Relaxed crystal structures

Pr2PtO4 (I4/mmm), relaxed in r2SCAN:
{"group": "I4/mmm", "cell": {"a": 4.045, "c": 12.512}, "sites": [["Pr", "4e", 0, 0, 0.3474], ["Pt", "2a", 0, 0, 0], ["O", "4c", 0, 0.5, 0], ["O", "4d", 0, 0.5, 0.25]]}
